Relaxed crystal structures

Al4O5 (R-3m), relaxed in r2SCAN:
{"group": "R-3m", "cell": {"a": 2.95, "c": 42.06}, "sites": [["Al", "6c", 0, 0, 0.0396], ["Al", "6c", 0, 0, 0.1966], ["O", "3a", 0, 0, 0], ["O", "6c", 0, 0, 0.2796], ["O", "6c", 0, 0, 0.4546]]}

Al4O5 (P-3), relaxed in r2SCAN:
{"group": "P-3", "cell": {"a": 4.752, "c": 25.694}, "sites": [["Al", "2d", "1/3", "2/3", 0.0094], ["Al", "2c", 0, 0, 0.075], ["Al", "2d", "2/3", "1/3", 0.0937], ["Al", "2d", "1/3", "2/3", 0.1593], ["Al", "2c", 0, 0, 0.1781], ["Al", "2d", "2/3", "1/3", 0.2436], ["Al", "2d", "1/3", "2/3", 0.2624], ["Al", "2c", 0, 0, 0.3294], ["Al", "2d", "2/3", "1/3", 0.3461], ["Al", "2d", "1/3", "2/3", 0.4077], ["Al", "2c", 0, 0, 0.4399], ["Al", "2d", "2/3", "1/3", 0.4928], ["O", "6g", 0.3602, 0.3333, 0.0422], ["O", "6g", 0.3064, 0, 0.1265], ["O", "6g", 0.0268, 0.6665, 0.2109], ["O", "6g", 0.9737, 0.3333, 0.2953], ["O", "6g", 0.6947, 0.0026, 0.3793]]}

Al4O5 (P-1), relaxed in r2SCAN:
{"group": "P-1", "cell": {"a": 4.761, "b": 4.753, "c": 25.854, "alpha": 90.62, "beta": 85.56, "gamma": 119.74}, "sites": [["Al", "2i", 0.3281, 0.6651, 0.0094], ["Al", "2i", 0.9615, -0.0147, 0.0746], ["Al", "2i", 0.6172, 0.3147, 0.0934], ["Al", "2i", 0.2506, 0.6348, 0.1587], ["Al", "2i", 0.907, -0.0348, 0.1775], ["Al", "2i", 0.5401, 0.2854, 0.2427], ["Al", "2i", 0.1961, 0.6149, 0.2615], ["Al", "2i", 0.8286, -0.0666, 0.3269], ["Al", "2i", 0.4867, 0.2653, 0.3455], ["Al", "2i", 0.1207, 0.589, 0.4104], ["Al", "2i", 0.7722, -0.0803, 0.4319], ["Al", "2i", 0.6801, 0.3482, 0.4936], ["O", "2i", 0.3384, 0.3252, 0.0421], ["O", "2i", 0.6449, 0.0187, 0.042], ["O", "2i", 0.9508, 0.6312, 0.042], ["O", "2i", 0.2403, -0.0253, 0.126], ["O", "2i", 0.9338, 0.2814, 0.1261], ["O", "2i", 0.628, 0.6689, 0.1261], ["O", "2i", 0.9172, 0.6254, 0.2102], ["O", "2i", 0.2239, 0.3189, 0.21], ["O", "2i", 0.5297, 0.9314, 0.2101], ["O", "2i", 0.8208, 0.2747, 0.2941], ["O", "2i", 0.5119, 0.5802, 0.2941], ["O", "2i", 0.2069, -0.03, 0.2941], ["O", "2i", 0.4963, -0.0756, 0.3771], ["O", "2i", 0.8051, 0.6198, 0.377], ["O", "2i", 0.1121, 0.2308, 0.3798]]}

Al4O5 (P21/c), relaxed in r2SCAN:
{"group": "P2_1/c", "cell": {"a": 29.063, "b": 4.768, "c": 5.125, "beta": 94.72}, "sites": [["Al", "4e", 0.0356, 0, 0.6999], ["Al", "4e", 0.0845, -0.0001, 0.2863], ["Al", "4e", 0.1557, 0.0005, 0.6861], ["Al", "4e", 0.2047, -0.0006, 0.2727], ["Al", "4e", 0.2758, 0.0037, 0.6731], ["Al", "4e", 0.3245, -0.0064, 0.2573], ["Al", "4e", 0.3947, 0.0443, 0.6387], ["Al", "4e", 0.5227, 0.1221, 0.224], ["O", "4e", 0.0233, 0.8469, 0.3441], ["O", "4e", 0.06, 0.3063, 0.4931], ["O", "4e", 0.0969, 0.8469, 0.6423], ["O", "4e", 0.1433, 0.1528, 0.3301], ["O", "4e", 0.1803, 0.6938, 0.4793], ["O", "4e", 0.2168, 0.1534, 0.6281], ["O", "4e", 0.2638, 0.8446, 0.318], ["O", "4e", 0.2995, 0.3072, 0.468], ["O", "4e", 0.3383, 0.8492, 0.6156], ["O", "4e", 0.382, 0.1416, 0.3025]]}

Al4O5 (C2/c), relaxed in r2SCAN:
{"group": "C2/c", "cell": {"a": 15.738, "b": 4.846, "c": 5.232, "beta": 95.3}, "sites": [["Al", "8f", 0.0421, 0.7443, 0.0393], ["Al", "8f", 0.1725, 0.8114, 0.4213], ["O", "4e", 0, 0.0593, 0.25], ["O", "8f", 0.0692, 0.5999, 0.4023], ["O", "8f", 0.1482, 0.884, 0.0863]]}

Al4O5 (P-1), relaxed in r2SCAN:
{"group": "P-1", "cell": {"a": 5.139, "b": 5.132, "c": 32.111, "alpha": 92.41, "beta": 87.09, "gamma": 55.37}, "sites": [["Al", "2i", 0.1892, 0.2139, 0.0181], ["Al", "2i", 0.4499, 0.508, 0.0433], ["Al", "2i", 0.8287, 0.9353, 0.0796], ["Al", "2i", 0.0895, 0.2293, 0.1047], ["Al", "2i", 0.4679, 0.6571, 0.141], ["Al", "2i", 0.7286, 0.9513, 0.1661], ["Al", "2i", 0.1079, 0.3786, 0.2023], ["Al", "2i", 0.3678, 0.6734, 0.2278], ["Al", "2i", 0.7463, 1.0999, 0.2637], ["Al", "2i", 0.0058, 0.3939, 0.2886], ["Al", "2i", 0.3816, 0.8255, 0.3267], ["Al", "2i", 0.6559, 1.114, 0.3498], ["Al", "2i", 0.0606, 0.5539, 0.3827], ["Al", "2i", 0.5102, 0.6677, 0.4207], ["Al", "2i", 0.0168, 0.3528, 0.4634], ["Al", "2i", 0.3651, 0.8237, 0.5016], ["O", "2i", 0.7657, 0.4688, 0.0069], ["O", "2i", 0.6259, 0.0546, 0.0307], ["O", "2i", 0.1798, 0.9467, 0.0545], ["O", "2i", 0.0988, 0.4966, 0.0684], ["O", "2i", 0.6527, 0.3887, 0.0921], ["O", "2i", 0.513, 0.9745, 0.1159], ["O", "2i", 0.0444, 0.9121, 0.1298], ["O", "2i", 0.9046, 0.4979, 0.1535], ["O", "2i", 0.4585, 0.3899, 0.1773], ["O", "2i", 0.3777, 0.9397, 0.1913], ["O", "2i", -0.0684, 0.8317, 0.215], ["O", "2i", 0.792, 0.4174, 0.2386], ["O", "2i", 0.323, 0.3554, 0.2526], ["O", "2i", 0.1822, 0.9421, 0.2767], ["O", "2i", 0.738, 0.8324, 0.3002], ["O", "2i", 0.6548, 0.3874, 0.314], ["O", "2i", 0.2176, 0.2692, 0.3374], ["O", "2i", 0.0625, 0.8743, 0.3615], ["O", "2i", 0.6275, 0.7864, 0.3759], ["O", "2i", 0.4603, 0.3824, 0.3976]]}

Al4O5 (P21/c), no spin, relaxed in r2SCAN:
{"group": "P2_1/c", "cell": {"a": 29.072, "b": 4.768, "c": 5.125, "beta": 94.73}, "sites": [["Al", "4e", 0.0356, 0, 0.7], ["Al", "4e", 0.0845, -0.0002, 0.2864], ["Al", "4e", 0.1556, 0.0005, 0.6862], ["Al", "4e", 0.2047, -0.0007, 0.2729], ["Al", "4e", 0.2757, 0.0038, 0.6734], ["Al", "4e", 0.3244, -0.0065, 0.2576], ["Al", "4e", 0.3946, 0.0444, 0.6389], ["Al", "4e", 0.4772, 0.8784, 0.7758], ["O", "4e", 0.0233, 0.8469, 0.3441], ["O", "4e", 0.06, 0.3062, 0.4932], ["O", "4e", 0.0968, 0.8469, 0.6423], ["O", "4e", 0.1433, 0.1528, 0.3303], ["O", "4e", 0.1802, 0.6938, 0.4793], ["O", "4e", 0.2167, 0.1534, 0.6283], ["O", "4e", 0.2637, 0.8446, 0.3183], ["O", "4e", 0.2994, 0.3072, 0.4683], ["O", "4e", 0.3382, 0.8492, 0.6158], ["O", "4e", 0.3819, 0.1416, 0.3026]]}

Al4O5 (P-1), relaxed in r2SCAN:
{"group": "P-1", "cell": {"a": 29.338, "b": 4.759, "c": 5.13, "alpha": 89.94, "beta": 89.59, "gamma": 85.39}, "sites": [["Al", "2i", 0.0353, 0.9827, 0.6818], ["Al", "2i", 0.0352, 0.4826, 0.1818], ["Al", "2i", 0.0838, 0.9584, 0.2437], ["Al", "2i", 0.0837, 0.4586, 0.7437], ["Al", "2i", 0.1543, 0.9243, 0.6072], ["Al", "2i", 0.1543, 0.4232, 0.1073], ["Al", "2i", 0.2029, 0.8986, 0.1693], ["Al", "2i", 0.2028, 0.4004, 0.6696], ["Al", "2i", 0.2733, 0.8701, 0.5337], ["Al", "2i", 0.2733, 0.3601, 0.0338], ["Al", "2i", 0.3217, 0.8328, 0.094], ["Al", "2i", 0.3209, 0.3502, 0.5923], ["Al", "2i", 0.3914, 0.8544, 0.4402], ["Al", "2i", 0.3915, 0.2544, 0.9303], ["Al", "2i", 0.4754, 0.745, 0.5932], ["Al", "2i", 0.4787, 0.2678, 0.917], ["O", "2i", 0.0231, 0.8354, 0.3324], ["O", "2i", 0.0231, 0.6418, 0.8324], ["O", "2i", 0.0595, 0.2769, 0.4628], ["O", "2i", 0.0595, 0.1642, 0.9628], ["O", "2i", 0.096, 0.7994, 0.5932], ["O", "2i", 0.096, 0.6056, 0.0933], ["O", "2i", 0.142, 0.0825, 0.2578], ["O", "2i", 0.142, 0.2769, 0.7577], ["O", "2i", 0.1787, 0.6053, 0.3881], ["O", "2i", 0.1786, 0.718, 0.8881], ["O", "2i", 0.2148, 0.0474, 0.5184], ["O", "2i", 0.2148, 0.2402, 0.0182], ["O", "2i", 0.2615, 0.7144, 0.185], ["O", "2i", 0.2614, 0.5269, 0.6851], ["O", "2i", 0.2965, 0.1608, 0.3164], ["O", "2i", 0.2967, 0.0457, 0.8175], ["O", "2i", 0.3354, 0.6854, 0.445], ["O", "2i", 0.3358, 0.4832, 0.9453], ["O", "2i", 0.3788, 0.9498, 0.1079], ["O", "2i", 0.3771, 0.176, 0.6016]]}

Al4O5 (P21), relaxed in r2SCAN:
{"group": "P2_1", "cell": {"a": 5.651, "b": 4.881, "c": 12.752, "beta": 90.5}, "sites": [["Al", "2a", 0.0892, 0, 0.0815], ["Al", "2a", 0.1221, 0.637, 0.2674], ["Al", "2a", 0.1255, 0.9779, 0.5014], ["Al", "2a", 0.1264, 0.6432, 0.724], ["Al", "2a", 0.3676, 0.139, 0.2744], ["Al", "2a", 0.3751, 0.4764, 0.4982], ["Al", "2a", 0.3812, 0.1529, 0.7364], ["Al", "2a", 0.3921, 0.7993, 0.946], ["O", "2a", 0.1149, 0.3269, 0.8108], ["O", "2a", 0.1186, 0.2848, 0.1936], ["O", "2a", 0.1204, 0.6917, 0.9952], ["O", "2a", 0.1213, 0.9731, 0.3525], ["O", "2a", 0.1299, 0.9823, 0.6559], ["O", "2a", 0.358, 0.8157, 0.1944], ["O", "2a", 0.3659, 0.1111, 0.0136], ["O", "2a", 0.3729, 0.4755, 0.3459], ["O", "2a", 0.3762, 0.4764, 0.6539], ["O", "2a", 0.3826, 0.8144, 0.8074]]}
